Relaxed structures: Ti3W3Ge2Si

In Ti3W3Ge2Si, every Ti atom was replaced by Zr, Nb or Hf. Each began in the structure of Ti3W3Ge2Si, and the atoms and the lattice relaxed within its symmetry.

Ti3W3Ge2Si (P-62m), relaxed in rMS-RPBEl (VASP):
{"group": "P-62m", "cell": {"a": 6.997, "c": 3.266}, "sites": [["Ge", "2d", "1/3", "2/3", 0.5], ["Si", "1a", 0, 0, 0], ["Ti", "3f", 0, 0.3848, 0], ["W", "3g", 0, 0.7398, 0.5]]}

Zr3W3Ge2Si (P-62m), relaxed in PBEsol (our DFT code):
{"group": "P-62m", "cell": {"a": 7.094, "c": 3.467}, "sites": [["Ge", "2d", "1/3", "2/3", 0.5], ["Si", "1a", 0, 0, 0], ["W", "3g", 0, 0.7477, 0.5], ["Zr", "3f", 0, 0.3953, 0]]}

Zr3W3Ge2Si (P-62m), relaxed in rMS-RPBEl (VASP):
{"group": "P-62m", "cell": {"a": 7.124, "c": 3.491}, "sites": [["Ge", "2d", "1/3", "2/3", 0.5], ["Si", "1a", 0, 0, 0], ["W", "3g", 0, 0.7482, 0.5], ["Zr", "3f", 0, 0.3947, 0]]}

Zr3W3Ge2Si (P-62m), relaxed in HSE06 (our DFT code):
{"group": "P-62m", "cell": {"a": 7.143, "c": 3.467}, "sites": [["Ge", "2d", "1/3", "2/3", 0.5], ["Si", "1a", 0, 0, 0], ["W", "3g", 0, 0.7476, 0.5], ["Zr", "3f", 0, 0.3876, 0]]}

Nb3W3Ge2Si (P-62m), relaxed in PBEsol (our DFT code):
{"group": "P-62m", "cell": {"a": 6.987, "c": 3.306}, "sites": [["Ge", "2d", "1/3", "2/3", 0.5], ["Nb", "3f", 0, 0.3959, 0], ["Si", "1a", 0, 0, 0], ["W", "3g", 0, 0.7438, 0.5]]}

Nb3W3Ge2Si (P-62m), relaxed in rMS-RPBEl (VASP):
{"group": "P-62m", "cell": {"a": 7.003, "c": 3.326}, "sites": [["Ge", "2d", "1/3", "2/3", 0.5], ["Nb", "3f", 0, 0.396, 0], ["Si", "1a", 0, 0, 0], ["W", "3g", 0, 0.7441, 0.5]]}

Nb3W3Ge2Si (P-62m), relaxed in HSE06 (our DFT code):
{"group": "P-62m", "cell": {"a": 6.989, "c": 3.321}, "sites": [["Ge", "2d", "1/3", "2/3", 0.5], ["Nb", "3f", 0, 0.3961, 0], ["Si", "1a", 0, 0, 0], ["W", "3g", 0, 0.744, 0.5]]}

Hf3W3Ge2Si (P-62m), relaxed in PBEsol (our DFT code):
{"group": "P-62m", "cell": {"a": 7.076, "c": 3.424}, "sites": [["Ge", "2d", "1/3", "2/3", 0.5], ["Hf", "3f", 0, 0.3925, 0], ["Si", "1a", 0, 0, 0], ["W", "3g", 0, 0.746, 0.5]]}

Hf3W3Ge2Si (P-62m), relaxed in rMS-RPBEl (VASP):
{"group": "P-62m", "cell": {"a": 7.095, "c": 3.44}, "sites": [["Ge", "2d", "1/3", "2/3", 0.5], ["Hf", "3f", 0, 0.3918, 0], ["Si", "1a", 0, 0, 0], ["W", "3g", 0, 0.7461, 0.5]]}

Hf3W3Ge2Si (P-62m), relaxed in HSE06 (our DFT code):
{"group": "P-62m", "cell": {"a": 7.14, "c": 3.425}, "sites": [["Ge", "2d", "1/3", "2/3", 0.5], ["Hf", "3f", 0, 0.3849, 0], ["Si", "1a", 0, 0, 0], ["W", "3g", 0, 0.7461, 0.5]]}

Hf3W3Ge2Si (P-62m), held on the lattice of Ti3W3Ge2Si, relaxed in r2SCAN (our DFT code):
{"group": "P-62m", "cell": {"a": 6.993, "c": 3.272}, "sites": [["Ge", "2d", "1/3", "2/3", 0.5], ["Hf", "3f", 0, 0.3913, 0], ["Si", "1a", 0, 0, 0], ["W", "3g", 0, 0.7432, 0.5]]}

Hf3W3Ge2Si (P-62m), held on the lattice of Ti3W3Ge2Si, relaxed in PBEsol (our DFT code):
{"group": "P-62m", "cell": {"a": 6.966, "c": 3.245}, "sites": [["Ge", "2d", "1/3", "2/3", 0.5], ["Hf", "3f", 0, 0.3924, 0], ["Si", "1a", 0, 0, 0], ["W", "3g", 0, 0.7425, 0.5]]}

Hf3W3Ge2Si (P-62m), held on the lattice of Ti3W3Ge2Si, relaxed in rMS-RPBEl (VASP):
{"group": "P-62m", "cell": {"a": 6.997, "c": 3.266}, "sites": [["Ge", "2d", "1/3", "2/3", 0.5], ["Hf", "3f", 0, 0.3916, 0], ["Si", "1a", 0, 0, 0], ["W", "3g", 0, 0.7426, 0.5]]}

Hf3W3Ge2Si (P-62m), held on the lattice of Ti3W3Ge2Si, relaxed in HSE06 (our DFT code):
{"group": "P-62m", "cell": {"a": 6.988, "c": 3.255}, "sites": [["Ge", "2d", "1/3", "2/3", 0.5], ["Hf", "3f", 0, 0.388, 0], ["Si", "1a", 0, 0, 0], ["W", "3g", 0, 0.7428, 0.5]]}
